Relaxed structures: Au(111) on Bi2O3(−101) (bismite structure)

The metal film is strained to fit the substrate, and the learned potential PET-MAD placed it. DFT then relaxed the substrate's upper half and the film's two nearest planes, with the rest of the film rigid.

The substrate's slab alone (32 Bi and 48 O atoms), relaxed in r2SCAN+rVV10:
80
Lattice="7.4915 0 0 0 16.1566 0 0 0 30.083" pbc="T T F"
Bi 1.277 2.805 5.5
Bi 1.277 10.883 5.5
Bi 4.377 0.269 5.749
O 3.703 2.321 5.659
Bi 4.543 4.333 5.652
Bi 4.377 8.348 5.749
O 3.703 10.399 5.659
Bi 4.543 12.412 5.652
O 2.112 4.674 5.866
Bi 0.209 6.964 5.895
O 2.112 12.753 5.866
Bi 0.209 15.043 5.895
O 6.667 3.661 6.013
O 6.667 11.739 6.013
O 6.638 0.761 6.081
O 6.638 8.84 6.081
O 2.162 7.915 6.366
O 2.162 15.994 6.366
O 5.519 6.319 6.51
O 5.519 14.397 6.51
O 1.11 2.402 7.571
O 1.11 10.48 7.571
O 4.345 0.461 7.842
Bi 6.369 2.328 7.797
O 4.498 4.21 7.813
O 4.345 8.539 7.842
Bi 6.369 10.406 7.797
O 4.498 12.288 7.813
O 0.348 6.73 7.961
O 0.348 14.809 7.961
Bi 1.833 4.733 8.411
Bi 1.833 12.812 8.411
Bi 2.276 0.233 8.463
Bi 2.276 8.311 8.463
Bi 5.592 5.94 8.602
Bi 5.592 14.018 8.602
O 7.208 4.432 9.211
O 7.208 12.511 9.211
O 2.94 6.463 9.43
O 2.94 14.542 9.43
O 6.34 9.83 10.435
O 6.328 1.739 10.515
O 2.462 3.873 10.451
O 2.355 11.937 10.454
Bi 4.071 2.115 10.977
Bi 4.147 10.041 11.085
Bi 0.158 3.409 11.295
Bi 7.175 7.905 11.292
Bi 0.167 11.528 11.284
Bi 7.194 15.942 11.267
O 1.471 1.421 11.649
Bi 3.153 5.63 11.671
O 1.387 9.43 11.69
Bi 3.136 13.652 11.692
O 4.999 3.918 11.767
O 5.001 7.885 11.836
O 5.118 15.647 11.832
O 5.011 11.936 11.867
O 0.894 5.816 11.981
O 0.846 13.851 12.03
O 3.957 1.793 13.044
O 3.832 9.87 13.17
O 7.334 0.092 13.36
O 7.241 8.147 13.4
O 2.674 4.402 13.517
O 7.254 3.596 13.631
O 2.699 12.498 13.575
O 2.751 15.461 13.645
Bi 1.756 1.19 13.714
O 2.668 7.376 13.738
O 7.302 11.647 13.714
O 5.512 5.835 13.838
Bi 1.673 9.284 13.773
Bi 5.017 3.801 13.944
Bi 4.972 15.896 13.917
Bi 0.873 5.466 14.049
Bi 4.897 7.846 13.965
Bi 5.029 11.86 14.029
Bi 0.849 13.509 14.11
O 5.607 13.877 14.161

The strained film alone (68 Au atoms), relaxed in r2SCAN+rVV10:
68
Lattice="7.4915 0 0 0 16.1566 0 0 0 30.083" pbc="T T F"
Au 5.838 0.595 17.026
Au 0.991 1.544 17.026
Au 3.637 2.495 17.025
Au 6.282 3.444 17.026
Au 1.436 4.393 17.026
Au 4.08 5.344 17.026
Au 6.724 6.295 17.027
Au 1.877 7.245 17.024
Au 4.521 8.195 17.028
Au 7.165 9.147 17.026
Au 2.315 10.096 17.026
Au 4.958 11.047 17.027
Au 0.109 12.003 17.03
Au 2.755 12.945 17.03
Au 5.397 13.898 17.025
Au 0.548 14.845 17.034
Au 3.193 15.8 17.031
Au 7.489 0.24 19.462
Au 2.64 1.19 19.463
Au 5.284 2.139 19.464
Au 0.437 3.091 19.464
Au 3.081 4.042 19.463
Au 5.726 4.991 19.464
Au 0.879 5.942 19.463
Au 3.523 6.892 19.463
Au 6.167 7.842 19.464
Au 1.32 8.792 19.464
Au 3.964 9.743 19.465
Au 6.609 10.693 19.463
Au 1.761 11.642 19.463
Au 4.405 12.595 19.468
Au 7.049 13.545 19.468
Au 2.201 14.495 19.465
Au 4.845 15.444 19.467
Au 4.309 0.849 21.846
Au 6.954 1.799 21.846
Au 2.106 2.75 21.846
Au 4.75 3.7 21.846
Au 7.394 4.651 21.846
Au 2.547 5.601 21.846
Au 5.191 6.551 21.846
Au 0.343 7.502 21.846
Au 2.987 8.452 21.846
Au 5.632 9.402 21.846
Au 0.784 10.353 21.846
Au 3.428 11.303 21.846
Au 6.072 12.254 21.846
Au 1.225 13.204 21.846
Au 3.869 14.154 21.846
Au 6.513 15.105 21.846
Au 1.666 16.055 21.846
Au 5.925 0.532 24.214
Au 1.078 1.483 24.214
Au 3.722 2.433 24.214
Au 6.366 3.383 24.214
Au 1.519 4.334 24.214
Au 4.163 5.284 24.214
Au 6.807 6.234 24.214
Au 1.959 7.185 24.214
Au 4.603 8.135 24.214
Au 7.247 9.086 24.214
Au 2.4 10.036 24.214
Au 5.044 10.986 24.214
Au 0.197 11.937 24.214
Au 2.841 12.887 24.214
Au 5.485 13.838 24.214
Au 0.637 14.788 24.214
Au 3.281 15.738 24.214

The substrate's slab alone (32 Bi and 48 O atoms), relaxed in r2SCAN+rVV10:
80
Lattice="7.4915 0 0 0 16.1566 0 0 0 30.083" pbc="T T F"
Bi 1.277 2.805 5.5
Bi 1.277 10.883 5.5
Bi 4.377 0.269 5.749
O 3.703 2.321 5.659
Bi 4.543 4.333 5.652
Bi 4.377 8.348 5.749
O 3.703 10.399 5.659
Bi 4.543 12.412 5.652
O 2.112 4.674 5.866
Bi 0.209 6.964 5.895
O 2.112 12.753 5.866
Bi 0.209 15.043 5.895
O 6.667 3.661 6.013
O 6.667 11.739 6.013
O 6.638 0.761 6.081
O 6.638 8.84 6.081
O 2.162 7.915 6.366
O 2.162 15.994 6.366
O 5.519 6.319 6.51
O 5.519 14.397 6.51
O 1.11 2.402 7.571
O 1.11 10.48 7.571
O 4.345 0.461 7.842
Bi 6.369 2.328 7.797
O 4.498 4.21 7.813
O 4.345 8.539 7.842
Bi 6.369 10.406 7.797
O 4.498 12.288 7.813
O 0.348 6.73 7.961
O 0.348 14.809 7.961
Bi 1.833 4.733 8.411
Bi 1.833 12.812 8.411
Bi 2.276 0.233 8.463
Bi 2.276 8.311 8.463
Bi 5.592 5.94 8.602
Bi 5.592 14.018 8.602
O 7.208 4.432 9.211
O 7.208 12.511 9.211
O 2.94 6.463 9.43
O 2.94 14.542 9.43
O 6.355 1.769 10.448
O 6.355 9.847 10.448
O 2.437 3.871 10.458
O 2.437 11.95 10.458
Bi 4.057 2.158 10.993
Bi 4.057 10.237 10.992
Bi 7.168 7.911 11.227
Bi 7.168 15.99 11.227
Bi 0.17 3.437 11.278
Bi 0.17 11.516 11.278
O 1.496 1.412 11.627
O 1.496 9.491 11.627
Bi 3.125 5.697 11.711
Bi 3.125 13.776 11.711
O 5.024 3.946 11.803
O 5.079 7.69 11.802
O 5.024 12.025 11.803
O 5.079 15.768 11.802
O 0.86 5.804 12.005
O 0.86 13.882 12.005
O 3.937 1.825 13.065
O 3.937 9.903 13.065
O 7.298 0.143 13.322
O 7.298 8.221 13.322
O 2.72 4.444 13.55
O 2.72 12.522 13.55
O 2.754 7.394 13.615
O 2.754 15.472 13.615
Bi 1.746 1.202 13.698
O 7.296 3.572 13.672
Bi 1.746 9.281 13.698
O 7.296 11.651 13.672
Bi 4.983 7.859 13.898
Bi 4.983 15.938 13.898
Bi 4.989 3.821 13.973
O 5.642 5.834 14.002
Bi 4.989 11.899 13.973
O 5.642 13.912 14.002
Bi 0.798 5.434 14.077
Bi 0.798 13.512 14.077

The strained film alone (68 Au atoms), relaxed in r2SCAN+rVV10:
68
Lattice="7.4915 0 0 0 16.1566 0 0 0 30.083" pbc="T T F"
Au 3.286 0.277 16.155
Au 5.93 1.228 16.155
Au 1.082 2.178 16.155
Au 3.726 3.128 16.155
Au 6.37 4.079 16.155
Au 1.523 5.029 16.155
Au 4.167 5.979 16.155
Au 6.811 6.93 16.156
Au 1.964 7.88 16.156
Au 4.608 8.831 16.155
Au 7.252 9.781 16.155
Au 2.405 10.731 16.155
Au 5.048 11.682 16.155
Au 0.201 12.632 16.155
Au 2.845 13.582 16.155
Au 5.489 14.533 16.156
Au 0.642 15.483 16.155
Au 0.048 0.881 18.6
Au 2.692 1.831 18.6
Au 5.336 2.782 18.6
Au 0.489 3.732 18.6
Au 3.133 4.682 18.6
Au 5.777 5.633 18.6
Au 0.93 6.583 18.6
Au 3.574 7.533 18.6
Au 6.218 8.484 18.6
Au 1.371 9.434 18.6
Au 4.014 10.385 18.6
Au 6.659 11.335 18.6
Au 1.811 12.285 18.6
Au 4.455 13.236 18.6
Au 7.099 14.186 18.6
Au 2.252 15.136 18.6
Au 4.896 16.087 18.6
Au 1.687 0.557 20.971
Au 4.331 1.508 20.971
Au 6.975 2.458 20.971
Au 2.128 3.408 20.971
Au 4.772 4.359 20.971
Au 7.416 5.309 20.971
Au 2.568 6.26 20.971
Au 5.213 7.21 20.971
Au 0.365 8.16 20.971
Au 3.009 9.111 20.971
Au 5.653 10.061 20.971
Au 0.806 11.011 20.971
Au 3.45 11.962 20.971
Au 6.094 12.912 20.971
Au 1.246 13.863 20.971
Au 3.89 14.813 20.971
Au 6.534 15.764 20.971
Au 3.303 0.241 23.338
Au 5.947 1.191 23.338
Au 1.099 2.141 23.338
Au 3.744 3.092 23.338
Au 6.388 4.042 23.338
Au 1.54 4.992 23.338
Au 4.184 5.943 23.338
Au 6.828 6.893 23.338
Au 1.981 7.844 23.338
Au 4.625 8.794 23.338
Au 7.269 9.744 23.338
Au 2.422 10.695 23.338
Au 5.066 11.645 23.338
Au 0.218 12.595 23.338
Au 2.862 13.546 23.338
Au 5.506 14.496 23.338
Au 0.659 15.447 23.338
